Relaxed structures from a DFT study of interstitial H near the interface of SiO2 on the polar faces of 4H-SiC

They can include metastable forms and reference structures, such as a clean host or a free molecule. Learned potentials proposed many of the starting structures, and made any amorphous part.

A periodic cell (C91H9O63Si120, net moment 1 μB), relaxed in r2SCAN:
283
Lattice="11.0972 0 0 -0.4268 11.089 0 -0.8096 0.6209 25.9901" pbc="T T T"
C 4.062 4.631 0.5
C 4.933 1.63 0.64
C 3.172 7.621 0.621
C 7.962 1.036 0.729
C 0.973 5.297 0.72
C 6.159 6.859 0.694
C 8.277 9.023 0.696
C 2.319 10.556 0.75
C 10.851 0.107 0.756
C 1.887 2.378 0.751
C 10.014 3.047 0.777
C 7.034 3.885 0.77
C 9.184 6.062 0.808
C 0.184 8.285 0.795
C 5.304 9.812 0.776
Si 3.627 2.894 1.227
Si 2.755 5.849 1.163
Si 6.597 2.17 1.341
Si 5.74 5.126 1.287
Si 7.855 7.317 1.346
Si 4.879 8.081 1.326
Si 1.897 8.814 1.335
Si 7.034 10.316 1.264
Si 1.46 0.656 1.371
Si 0.606 3.575 1.375
Si 8.738 4.313 1.383
Si -0.224 6.581 1.427
Si 9.984 9.495 1.371
Si 4.035 11.038 1.354
Si 9.634 1.36 1.487
C 2.752 5.839 3.119
C 6.596 2.146 3.229
C 3.621 2.894 3.156
C 5.73 5.107 3.188
C 7.877 7.315 3.229
C 4.88 8.068 3.211
C 1.906 8.802 3.225
C 7.035 10.307 3.186
C 4.036 11.031 3.234
C 1.469 0.663 3.251
C 9.603 1.383 3.323
C 0.619 3.605 3.255
C 8.736 4.352 3.256
C -0.221 6.568 3.281
C 10.001 9.517 3.253
Si 3.185 1.173 3.849
Si 5.312 3.383 3.835
Si 2.342 4.122 3.814
Si 4.451 6.337 3.817
Si 1.497 7.069 3.844
Si 6.593 8.567 3.832
Si 6.172 0.425 3.856
Si 0.211 1.89 3.913
Si 8.3 2.628 3.885
Si 10.445 4.841 3.884
Si 7.439 5.59 3.85
Si 9.583 7.8 3.884
Si 3.608 9.302 3.86
Si 0.62 10.022 3.875
Si 8.727 10.746 3.893
C 5.317 3.377 5.736
C 2.344 4.122 5.727
C 7.443 5.592 5.744
C 4.457 6.34 5.721
C 1.492 7.072 5.74
C 6.592 8.562 5.734
C 6.171 0.413 5.751
C 3.185 1.167 5.752
C 0.202 1.891 5.787
C 8.299 2.628 5.767
C 10.442 4.848 5.763
C 9.586 7.804 5.768
C 3.609 9.299 5.756
C 0.623 10.027 5.771
C 8.725 10.751 5.776
Si 1.483 0.666 6.403
Si 9.581 1.391 6.385
Si 6.588 2.135 6.377
Si 3.617 2.886 6.374
Si 0.637 3.624 6.37
Si 8.728 4.358 6.372
Si 5.73 5.107 6.361
Si 2.764 5.845 6.37
Si -0.215 6.575 6.372
Si 7.866 7.324 6.363
Si 4.886 8.063 6.37
Si 1.908 8.795 6.388
Si 10.012 9.528 6.399
Si 7.017 10.274 6.394
Si 4.038 11.022 6.388
C 0.625 3.621 8.241
C 5.725 5.109 8.247
C 7.864 7.33 8.241
C 1.481 0.672 8.295
C 9.578 1.388 8.26
C 6.586 2.125 8.262
C 3.632 2.868 8.265
C 8.729 4.357 8.252
C 2.765 5.862 8.26
C -0.21 6.579 8.251
C 4.89 8.063 8.268
C 1.907 8.799 8.281
C 10.013 9.534 8.285
C 7.016 10.278 8.288
C 4.037 11.016 8.288
Si 6.991 3.858 8.843
Si 9.165 6.113 8.832
Si 7.877 0.915 8.919
Si 4.889 1.646 8.94
Si 1.916 2.418 8.927
Si 10.034 3.104 8.853
Si 4.017 4.602 8.92
Si 1.067 5.334 8.914
Si 6.165 6.827 8.893
Si 3.191 7.571 8.918
Si 0.199 8.298 8.905
Si 8.299 9.044 8.908
Si 5.312 9.782 8.925
Si 2.332 10.525 8.919
Si -0.66 11.266 8.912
H 2.343 4.111 9.677
C 10.051 3.094 10.719
C 6.987 3.848 10.697
C 9.161 6.119 10.684
C 7.88 0.921 10.833
C 4.045 4.61 10.848
C 1.047 5.347 10.843
C 6.167 6.83 10.794
C 3.194 7.568 10.829
C 0.194 8.296 10.799
C 8.297 9.045 10.805
C 5.311 9.783 10.832
C 2.328 10.522 10.811
C -0.667 11.273 10.807
C 4.883 1.648 10.875
C 1.907 2.402 10.854
Si 8.734 4.354 11.116
Si 1.471 0.665 11.425
Si 5.781 5.094 11.405
Si -0.263 6.567 11.413
Si 7.882 7.3 11.4
Si 1.897 8.798 11.43
Si 10.013 9.542 11.408
Si 9.588 1.424 11.462
Si 6.608 2.163 11.461
Si 3.608 2.895 11.525
Si 0.598 3.62 11.481
Si 2.767 5.85 11.48
Si 4.903 8.06 11.474
Si 7.021 10.279 11.451
Si 4.023 10.996 11.488
C 8.74 4.339 12.841
C 1.477 0.675 13.283
C 5.817 5.08 13.288
C -0.286 6.535 13.318
C 7.901 7.271 13.3
C 1.878 8.795 13.307
C 10.016 9.558 13.28
C 7.021 10.279 13.341
C 9.585 1.452 13.444
C 6.621 2.175 13.397
C 0.564 3.625 13.432
C 2.784 5.86 13.384
C 4.92 8.054 13.42
C 4.02 10.979 13.412
C 3.585 2.918 13.484
Si 7.638 5.439 13.817
Si 8.356 2.879 13.898
Si 10.194 4.794 13.873
Si 4.557 6.299 13.944
Si 1.419 7.074 13.918
Si 9.594 7.817 13.868
Si 0.617 10.043 13.904
Si 8.729 10.778 13.946
Si 6.169 0.426 13.978
Si 3.165 1.143 13.98
Si 0.225 1.871 14.012
Si 5.351 3.411 13.982
Si 6.662 8.527 13.98
Si 3.557 9.215 14.046
Si 2.248 4.194 14.063
C 8.718 4.407 15.167
H 1.255 7.151 15.364
O 9.536 7.951 15.5
O 6.054 0.432 15.595
O 2.96 1.021 15.612
O 5.515 3.623 15.615
O 4.795 6.164 15.574
O 6.986 8.568 15.615
O 0.67 10.209 15.552
O 8.733 10.524 15.58
O 0.431 1.658 15.673
O 1.994 4.476 15.681
O 3.327 8.94 15.665
Si 1.533 0.542 16.241
Si 8.484 9.014 16.151
H 8.697 4.448 16.253
Si 5.188 4.913 16.541
H 10.4 1.748 17.109
Si 2.4 5.129 17.117
O 2.443 6.746 17.112
Si 3.081 8.242 17.125
Si 6.22 0.746 17.156
O 7.447 1.784 17.319
O 3.882 4.566 17.429
O 6.278 5.281 17.672
O 8.753 8.965 17.718
O 4.884 1.453 17.759
O 4.545 8.174 17.795
O 1.226 11.504 17.842
O 6.081 10.404 17.877
O 10.012 1.525 17.967
O 2.094 9.104 18.079
O 1.499 4.577 18.343
Si 8.602 2.153 18.39
O 8.723 3.775 18.52
Si 5.579 9.064 18.646
O 8.951 6.483 18.704
Si 8.391 7.988 18.95
Si 1.479 10.323 18.953
O 6.779 8.063 19.057
Si 4.558 2.212 19.159
O 2.995 2.598 19.293
Si 5.887 5.037 19.268
O 5.494 3.48 19.426
Si 8.706 5.077 19.488
Si 1.883 3.698 19.666
H 4.835 5.93 19.743
O 0.062 10.013 19.653
O 8.148 1.455 19.781
O 4.848 9.55 19.988
O 7.234 5.23 20.147
O 0.529 2.99 20.208
O 2.502 10.667 20.183
O 4.97 1.159 20.305
O 9.047 8.586 20.287
O 9.809 4.87 20.644
Si 4.056 10.76 20.682
Si 10.09 9.695 20.822
O 2.435 4.65 20.888
Si 8.663 1.169 21.28
Si -0.516 3.602 21.3
O 9.251 10.991 21.31
O 9.516 2.479 21.729
O 1.051 6.703 21.753
O -0.229 9.033 22.081
O 7.348 0.93 22.215
Si 1.65 5.252 22.18
O 4.52 10.66 22.233
O 0.408 4.222 22.502
Si 0.194 7.641 22.758
Si 5.622 11.521 23.072
O 9.964 6.798 23.199
O 2.53 5.519 23.512
O 5.22 1.57 23.831
O 1.141 7.916 24.049
O 8.834 4.458 24.094
O 4.102 3.699 24.217
O 9.769 2.03 24.313
O 5.083 5.986 24.308
O 3.937 8.178 24.264
O 6.679 8.244 24.273
O 2.39 10.113 24.328
O 8.709 10.373 24.327
O 6.161 10.652 24.31
O 0 11.233 24.327
O 2.62 1.581 24.36
Si 9.59 5.876 24.467
Si 3.679 5.176 24.606
Si 4.073 2.204 24.747
Si 5.323 7.51 24.816
Si 2.443 8.558 24.762
Si 7.318 9.667 24.833
Si 1.5 11.315 24.898
Si 9.634 11.623 24.882
Si 8.8 3.12 25.04
O 7.448 2.137 25.32
O -0.093 5.663 25.28
O 8.548 6.762 25.349
H 0.996 3.01 25.646
H 6.256 4.494 25.665
H -0.645 8.86 25.69
H 4.463 10.443 25.674

A periodic cell (C91H9O63Si120, charge -1), relaxed in r2SCAN:
283
Lattice="11.0972 0 0 -0.4268 11.089 0 -0.8096 0.6209 25.9901" pbc="T T T"
C 4.068 4.623 0.498
C 4.939 1.623 0.637
C 3.178 7.612 0.617
C 10.859 0.099 0.749
C 7.969 1.029 0.724
C 1.894 2.37 0.748
C 0.979 5.289 0.718
C 6.165 6.85 0.688
C 8.283 9.015 0.687
C 2.325 10.547 0.746
C 10.023 3.04 0.772
C 7.041 3.878 0.764
C 9.191 6.055 0.802
C 0.19 8.276 0.789
C 5.311 9.803 0.77
Si 3.633 2.886 1.229
Si 2.761 5.84 1.166
Si 6.605 2.163 1.338
Si 5.747 5.117 1.287
Si 7.861 7.309 1.342
Si 4.885 8.072 1.324
Si 1.902 8.805 1.333
Si 7.041 10.308 1.261
Si 1.467 0.649 1.37
Si 0.614 3.567 1.376
Si 8.746 4.306 1.38
Si -0.218 6.573 1.427
Si 9.991 9.487 1.366
Si 4.041 11.03 1.352
Si 9.642 1.352 1.484
C 2.758 5.829 3.117
C 1.477 0.655 3.247
C 6.604 2.138 3.222
C 3.628 2.885 3.153
C 8.745 4.345 3.249
C 5.737 5.098 3.184
C 7.883 7.306 3.221
C 4.886 8.057 3.203
C 1.912 8.791 3.217
C 10.008 9.509 3.245
C 7.043 10.298 3.177
C 4.043 11.022 3.228
C 9.613 1.375 3.315
C 0.628 3.597 3.252
C -0.214 6.56 3.277
Si 6.181 0.415 3.85
Si 5.318 3.373 3.837
Si 2.35 4.112 3.821
Si 7.447 5.581 3.849
Si 4.456 6.327 3.819
Si 1.504 7.059 3.847
Si 6.599 8.558 3.83
Si 3.193 1.165 3.851
Si 0.22 1.883 3.914
Si 8.311 2.621 3.879
Si 10.454 4.832 3.887
Si 9.588 7.793 3.881
Si 3.614 9.29 3.854
Si 0.627 10.013 3.873
Si 8.735 10.739 3.891
C 6.181 0.403 5.737
C 3.195 1.159 5.749
C 5.324 3.366 5.734
C 2.354 4.11 5.731
C 7.45 5.583 5.736
C 4.461 6.327 5.719
C 1.5 7.06 5.738
C 6.596 8.553 5.726
C 3.614 9.283 5.741
C 0.213 1.886 5.784
C 8.314 2.622 5.752
C 10.453 4.839 5.761
C 9.589 7.798 5.758
C 0.63 10.016 5.763
C 8.734 10.745 5.768
Si 1.492 0.656 6.401
Si 9.593 1.387 6.386
Si 6.606 2.126 6.361
Si 3.625 2.877 6.395
Si 0.65 3.618 6.388
Si 8.738 4.35 6.373
Si 5.737 5.096 6.362
Si 2.77 5.83 6.388
Si -0.212 6.57 6.368
Si 7.871 7.316 6.362
Si 4.89 8.049 6.37
Si 1.915 8.784 6.389
Si 10.018 9.522 6.397
Si 7.024 10.266 6.391
Si 4.046 11.002 6.373
C 6.614 2.114 8.228
C 8.74 4.35 8.245
C 5.731 5.097 8.239
C -0.213 6.58 8.234
C 7.865 7.323 8.233
C 1.491 0.661 8.282
C 9.596 1.387 8.253
C 3.637 2.861 8.299
C 0.658 3.621 8.259
C 2.764 5.828 8.279
C 4.89 8.044 8.26
C 1.913 8.786 8.275
C 10.018 9.531 8.277
C 7.024 10.269 8.279
C 4.047 10.987 8.252
Si 7 3.846 8.839
Si 9.166 6.108 8.832
Si 7.898 0.908 8.913
Si 4.93 1.605 8.89
Si 1.925 2.39 8.941
Si 10.052 3.106 8.872
Si 4.038 4.593 8.941
Si 1.049 5.349 8.918
Si 6.167 6.814 8.894
Si 3.189 7.552 8.935
Si 0.202 8.296 8.905
Si 8.304 9.037 8.905
Si 5.319 9.76 8.917
Si 2.342 10.515 8.914
Si -0.648 11.262 8.913
C 10.05 3.112 10.725
C 6.98 3.836 10.689
C 9.15 6.122 10.679
C 7.925 0.905 10.822
C 5.058 1.478 10.761
C 1.861 2.388 10.815
C 4.043 4.658 10.822
C 1.012 5.385 10.802
C 6.165 6.81 10.788
C 3.178 7.571 10.834
C 0.189 8.307 10.794
C 8.302 9.038 10.797
C 5.33 9.738 10.819
C 2.339 10.528 10.802
C -0.65 11.274 10.803
H 4.315 2.202 11.088
Si 8.73 4.353 11.115
Si 1.487 0.683 11.422
Si 6.659 2.141 11.443
Si 5.757 5.076 11.402
Si -0.273 6.575 11.406
Si 7.872 7.296 11.395
Si 1.896 8.804 11.425
Si 10.015 9.55 11.403
Si 7.03 10.271 11.438
Si 9.617 1.437 11.456
Si 0.64 3.671 11.52
Si 2.715 5.823 11.52
Si 4.894 8.032 11.466
Si 4.048 10.944 11.469
Si 3.069 3.403 11.826
C 8.713 4.356 12.841
C 1.469 0.7 13.284
C 5.787 5.088 13.284
C -0.3 6.55 13.317
C 7.885 7.281 13.294
C 1.863 8.826 13.3
C 10.004 9.57 13.274
C 7.015 10.287 13.329
C 9.574 1.46 13.441
C 6.61 2.18 13.376
C 2.768 5.942 13.438
C 4.915 8.067 13.411
C 4.018 10.988 13.392
C 0.493 3.646 13.473
C 3.573 2.933 13.604
Si 7.603 5.448 13.812
Si 8.341 2.891 13.889
Si 10.158 4.809 13.887
Si 4.533 6.323 13.95
Si 1.398 7.117 13.941
Si 9.58 7.826 13.858
Si 0.605 10.065 13.894
Si 8.719 10.791 13.933
Si 6.161 0.437 13.958
Si 3.163 1.154 13.985
Si 0.206 1.896 14.019
Si 5.34 3.415 13.986
Si 2.197 4.242 14.019
Si 6.649 8.539 13.966
Si 3.548 9.227 14.028
C 8.669 4.43 15.166
H 1.186 7.24 15.381
O 9.516 7.962 15.493
O 0.64 10.208 15.549
O 6.052 0.446 15.581
O 2.96 0.975 15.618
O 5.558 3.638 15.619
O 4.81 6.184 15.578
O 6.969 8.585 15.607
O 8.717 10.539 15.572
O 0.425 1.66 15.682
O 1.902 4.544 15.675
O 3.328 8.962 15.655
Si 8.468 9.028 16.135
Si 1.52 0.536 16.233
H 8.635 4.469 16.252
Si 5.18 4.92 16.53
Si 6.212 0.765 17.138
H 10.403 1.758 17.097
Si 2.375 5.15 17.09
O 2.45 6.768 17.117
Si 3.082 8.259 17.107
O 7.44 1.799 17.317
O 3.856 4.56 17.389
O 6.251 5.298 17.683
O 8.739 8.978 17.708
O 4.879 1.473 17.75
O 4.546 8.197 17.784
O 1.206 11.509 17.841
O 6.075 10.429 17.874
O 10.01 1.552 17.96
O 2.103 9.12 18.076
Si 8.596 2.166 18.382
O 1.501 4.617 18.354
O 8.704 3.787 18.534
Si 5.573 9.086 18.634
O 8.933 6.495 18.707
Si 8.379 8.004 18.94
Si 1.476 10.332 18.943
Si 4.543 2.229 19.146
O 6.769 8.086 19.061
O 2.978 2.605 19.284
Si 5.862 5.056 19.27
O 5.467 3.5 19.435
Si 8.682 5.092 19.493
Si 1.878 3.719 19.655
O 0.063 10.01 19.653
O 8.151 1.457 19.774
H 4.811 5.947 19.753
O 4.841 9.567 19.98
O 0.519 3.017 20.199
O 7.21 5.247 20.153
O 2.492 10.681 20.183
O 4.958 1.176 20.296
O 9.039 8.598 20.28
O 9.784 4.886 20.653
Si 4.049 10.777 20.671
Si 10.088 9.698 20.816
O 2.439 4.647 20.896
Si 8.667 1.175 21.271
Si -0.527 3.619 21.292
O 9.257 10.998 21.309
O 9.514 2.487 21.724
O 1.057 6.705 21.751
O -0.237 9.03 22.078
O 7.351 0.935 22.208
Si 1.65 5.252 22.18
O 4.516 10.675 22.223
O 0.399 4.232 22.499
Si 0.194 7.641 22.754
Si 5.625 11.522 23.064
O 9.968 6.794 23.197
O 2.527 5.516 23.516
O 5.231 1.57 23.835
O 1.142 7.918 24.044
O 8.842 4.451 24.09
O 4.099 3.693 24.211
O 9.779 2.024 24.307
O 5.084 5.978 24.302
O 3.941 8.169 24.258
O 6.681 8.237 24.267
O 2.398 10.106 24.326
O 8.714 10.368 24.32
O 6.166 10.642 24.294
O 0.008 11.224 24.321
O 2.628 1.571 24.356
Si 9.598 5.87 24.464
Si 3.68 5.17 24.606
Si 4.077 2.199 24.747
Si 5.327 7.501 24.812
Si 2.448 8.551 24.761
Si 7.322 9.661 24.826
Si 1.507 11.307 24.896
Si 9.641 11.616 24.877
Si 8.811 3.113 25.037
O 7.459 2.129 25.313
O -0.085 5.658 25.276
O 8.553 6.754 25.343
H 1.003 3.003 25.643
H 6.263 4.487 25.66
H -0.64 8.849 25.684
H 4.469 10.435 25.667

A periodic cell (C91H9O63Si120, net moment 1 μB), relaxed in r2SCAN:
283
Lattice="11.0972 0 0 -0.4268 11.089 0 -0.8096 0.6209 25.9901" pbc="T T T"
C 4.061 4.635 0.49
C 4.928 1.633 0.628
C 3.171 7.623 0.611
C 10.848 0.105 0.741
C 7.96 1.036 0.715
C 1.883 2.379 0.738
C 0.971 5.298 0.713
C 6.16 6.862 0.679
C 8.278 9.021 0.683
C 2.315 10.556 0.736
C 10.012 3.048 0.766
C 7.033 3.888 0.756
C 9.183 6.064 0.799
C 0.182 8.284 0.785
C 5.303 9.812 0.763
Si 3.623 2.897 1.214
Si 2.753 5.853 1.154
Si 7.035 10.315 1.247
Si 6.596 2.172 1.324
Si 5.74 5.13 1.273
Si 7.854 7.318 1.337
Si 4.879 8.082 1.314
Si 1.894 8.815 1.323
Si 4.032 11.039 1.339
Si 1.455 0.657 1.355
Si 0.603 3.575 1.365
Si 8.737 4.315 1.371
Si -0.226 6.582 1.422
Si 9.983 9.494 1.361
Si 9.633 1.359 1.474
C 3.617 2.898 3.141
C 2.75 5.844 3.108
C 1.463 0.664 3.233
C 6.597 2.149 3.211
C 0.615 3.606 3.243
C 8.736 4.357 3.244
C 5.73 5.114 3.171
C 7.876 7.316 3.221
C 4.881 8.067 3.197
C 1.902 8.802 3.212
C 10 9.517 3.244
C 7.038 10.305 3.166
C 4.034 11.031 3.218
C 9.604 1.382 3.309
C -0.222 6.569 3.277
Si 6.176 0.422 3.829
Si 3.177 1.174 3.825
Si 5.311 3.39 3.811
Si 2.335 4.128 3.798
Si 7.438 5.592 3.841
Si 4.449 6.338 3.808
Si 1.496 7.07 3.839
Si 6.592 8.568 3.822
Si 3.605 9.297 3.84
Si 0.21 1.892 3.904
Si 8.306 2.631 3.864
Si 10.444 4.841 3.88
Si 9.582 7.801 3.878
Si 0.619 10.024 3.865
Si 8.726 10.747 3.883
C 6.184 0.403 5.715
C 3.166 1.166 5.719
C 8.311 2.633 5.738
C 5.318 3.395 5.705
C 2.335 4.132 5.703
C 7.443 5.594 5.737
C 4.455 6.341 5.719
C 1.493 7.073 5.74
C 6.591 8.562 5.727
C 3.606 9.29 5.728
C 0.201 1.895 5.784
C 10.443 4.848 5.762
C 9.585 7.806 5.763
C 0.621 10.027 5.764
C 8.726 10.753 5.769
Si 6.591 2.137 6.322
Si 3.612 2.891 6.332
Si 4.037 11.024 6.334
Si 1.48 0.667 6.391
Si 9.579 1.395 6.377
Si 0.642 3.627 6.372
Si 8.728 4.357 6.365
Si 5.73 5.11 6.35
Si 2.763 5.841 6.372
Si -0.216 6.577 6.367
Si 7.865 7.325 6.359
Si 4.884 8.066 6.362
Si 1.91 8.798 6.38
Si 10.012 9.53 6.393
Si 7.018 10.274 6.383
C 6.649 2.144 8.215
C 3.572 2.927 8.242
C 8.731 4.359 8.249
C 5.726 5.105 8.246
C -0.212 6.582 8.248
C 7.862 7.332 8.24
C 4.022 10.959 8.243
C 1.486 0.672 8.293
C 9.581 1.391 8.258
Si 4.889 1.649 8.267
C 0.644 3.628 8.259
C 2.76 5.842 8.28
C 4.888 8.061 8.266
C 1.907 8.798 8.279
C 10.012 9.537 8.282
C 7.012 10.283 8.287
Si 6.996 3.859 8.847
Si 9.163 6.114 8.831
Si 7.88 0.918 8.923
Si 1.911 2.404 8.932
Si 10.039 3.108 8.854
Si 4.032 4.609 8.926
Si 1.054 5.346 8.913
Si 6.163 6.828 8.892
Si 3.188 7.567 8.918
Si 0.198 8.301 8.903
Si 8.296 9.047 8.907
Si 5.31 9.781 8.928
Si 2.333 10.522 8.922
Si -0.66 11.268 8.911
H 4.814 1.689 10.089
C 10.051 3.097 10.721
C 6.978 3.838 10.707
C 9.159 6.118 10.685
C 7.872 0.927 10.844
C 4.035 4.602 10.846
C 1.05 5.345 10.828
C 6.164 6.827 10.796
C 3.191 7.568 10.831
C 0.193 8.298 10.798
C 8.294 9.048 10.807
C 5.305 9.791 10.843
C 2.335 10.529 10.819
C -0.665 11.277 10.809
C 1.916 2.412 10.85
Si 8.731 4.353 11.122
C 4.875 1.656 11.183
Si 1.476 0.678 11.429
Si 5.769 5.09 11.412
Si -0.259 6.564 11.408
Si 7.88 7.3 11.401
Si 1.895 8.799 11.434
Si 10.013 9.545 11.409
Si 9.59 1.428 11.467
Si 6.638 2.175 11.54
Si 0.602 3.625 11.47
Si 2.76 5.846 11.471
Si 4.899 8.058 11.479
Si 7.018 10.281 11.459
Si 3.571 2.931 11.605
Si 4.012 10.965 11.567
C 8.736 4.336 12.85
C 1.481 0.68 13.291
C 5.814 5.079 13.3
C -0.287 6.538 13.313
C 7.899 7.272 13.301
C 1.876 8.798 13.313
C 10.016 9.561 13.282
C 0.563 3.629 13.429
C 2.778 5.86 13.382
C 4.915 8.052 13.427
C 7.02 10.279 13.351
C 9.588 1.454 13.452
C 6.64 2.18 13.464
C 3.567 2.938 13.547
C 4.014 10.959 13.473
Si 7.639 5.441 13.824
Si 8.37 2.885 13.933
Si 10.197 4.8 13.871
Si 4.549 6.298 13.95
Si 1.416 7.076 13.917
Si 9.594 7.818 13.868
Si 0.616 10.046 13.909
Si 6.173 0.419 14.014
Si 3.16 1.145 14.014
Si 0.226 1.876 14.014
Si 5.352 3.419 14.02
Si 6.66 8.524 13.984
Si 8.73 10.778 13.952
Si 2.232 4.207 14.091
Si 3.551 9.204 14.075
C 8.736 4.423 15.178
H 1.256 7.15 15.365
O 9.535 7.95 15.5
O 6.055 0.405 15.627
O 2.95 1.021 15.642
O 5.523 3.64 15.649
O 4.772 6.167 15.583
O 6.984 8.563 15.619
O 0.661 10.213 15.558
O 8.732 10.52 15.586
O 0.425 1.664 15.677
O 1.95 4.504 15.699
O 3.311 8.92 15.686
Si 8.481 9.009 16.155
Si 1.517 0.544 16.255
H 8.724 4.474 16.263
Si 5.169 4.929 16.564
H 10.396 1.771 17.11
Si 2.373 5.136 17.138
O 2.417 6.751 17.147
Si 6.218 0.741 17.183
Si 3.068 8.24 17.152
O 7.443 1.782 17.329
O 3.856 4.57 17.437
O 6.25 5.306 17.699
O 8.74 8.96 17.724
O 4.88 1.456 17.772
O 4.535 8.17 17.813
O 6.074 10.405 17.914
O 1.204 11.509 17.855
O 10.011 1.544 17.968
O 2.089 9.115 18.099
Si 8.597 2.16 18.397
O 1.477 4.571 18.36
O 8.705 3.782 18.528
O 8.937 6.485 18.716
Si 5.564 9.061 18.67
Si 8.378 7.99 18.962
Si 1.465 10.332 18.968
O 6.767 8.063 19.081
Si 4.549 2.214 19.171
O 2.985 2.594 19.3
Si 5.872 5.044 19.295
O 5.479 3.486 19.438
Si 8.694 5.08 19.5
Si 1.872 3.691 19.679
O 0.046 10.018 19.66
O 8.148 1.455 19.784
H 4.821 5.932 19.783
O 4.82 9.542 20.007
O 0.521 2.981 20.225
O 7.224 5.23 20.167
O 2.484 10.68 20.2
O 4.962 1.158 20.314
O 9.034 8.592 20.297
O 9.804 4.871 20.648
Si 4.04 10.763 20.696
Si 10.079 9.699 20.831
O 2.428 4.646 20.895
Si 8.656 1.172 21.286
Si -0.526 3.604 21.31
O 9.245 10.997 21.322
O 9.501 2.487 21.737
O 1.045 6.705 21.747
O -0.234 9.037 22.084
O 7.338 0.931 22.213
Si 1.642 5.256 22.182
O 4.507 10.664 22.244
O 0.399 4.228 22.51
Si 0.189 7.643 22.755
Si 5.616 11.524 23.075
O 9.959 6.8 23.192
O 2.524 5.529 23.51
O 5.221 1.579 23.831
O 1.137 7.915 24.044
O 8.83 4.461 24.085
O 4.09 3.702 24.203
O 2.617 1.58 24.347
O 9.771 2.033 24.304
O 5.081 5.987 24.296
O 3.935 8.178 24.252
O 6.677 8.246 24.255
O 2.386 10.113 24.315
O 8.706 10.374 24.312
O 6.159 10.654 24.31
O -0.003 11.233 24.312
Si 9.586 5.878 24.459
Si 3.676 5.18 24.598
Si 4.065 2.208 24.738
Si 5.323 7.512 24.802
Si 2.442 8.559 24.753
Si 7.318 9.666 24.822
Si 1.496 11.315 24.884
Si 9.631 11.623 24.869
Si 8.8 3.121 25.029
O 7.449 2.137 25.306
O -0.097 5.665 25.272
O 8.545 6.766 25.34
H 0.99 3.014 25.633
H 6.258 4.499 25.651
H -0.651 8.856 25.68
H 4.46 10.441 25.661
